Relaxed surfaces of Ba3In2O6 (I4/mmm)

Miller indices refer to the conventional cell with roughly a = 4.2 Å, c = 21.7 Å. A slab's termination, or an adsorbate's site, needn't be the most stable one. Unless it was free, the lattice is the bulk crystal's, which may come from another functional.

A (001) slab with CO added as an adsorbate (Ba12CIn8O25), relaxed in r2SCAN with the first 24 atoms held:
46
Lattice="8.4047 0 0 0 8.4047 0 0 0 24.3906" pbc="T T F"
O 0 0 6.666
O 4.202 0 6.666
O 0 4.202 6.666
O 4.202 4.202 6.666
Ba 2.101 2.101 6.989
Ba 6.304 2.101 6.989
Ba 2.101 6.304 6.989
Ba 6.304 6.304 6.989
In 0 0 8.72
In 4.202 0 8.72
In 0 4.202 8.72
In 4.202 4.202 8.72
O 2.101 0 9.12
O 6.304 0 9.12
O 0 2.101 9.12
O 4.202 2.101 9.12
O 2.101 4.202 9.12
O 6.304 4.202 9.12
O 0 6.304 9.12
O 4.202 6.304 9.12
Ba 2.101 2.101 10.945
Ba 6.304 2.101 10.945
Ba 2.101 6.304 10.945
Ba 6.304 6.304 10.945
O 6.303 0.002 12.684
O 2.106 4.204 12.703
O 4.203 2.103 12.788
O 8.404 2.103 12.76
O 0.001 6.302 12.769
O 4.204 6.303 12.765
O 2.101 8.399 12.836
O 6.303 4.202 12.851
In 8.399 0 13.152
In 0 4.201 13.171
In 4.198 4.202 13.169
In 4.201 8.404 13.161
Ba 6.297 1.985 14.91
Ba 2.064 2.168 14.925
Ba 2.073 6.231 14.906
Ba 6.281 6.398 14.915
O 8.218 0.021 15.201
O 0.251 4.208 15.213
O 4.048 4.262 15.23
O 4.449 8.396 15.203
C 3.049 3.813 17.369
O 3.264 4.765 17.952
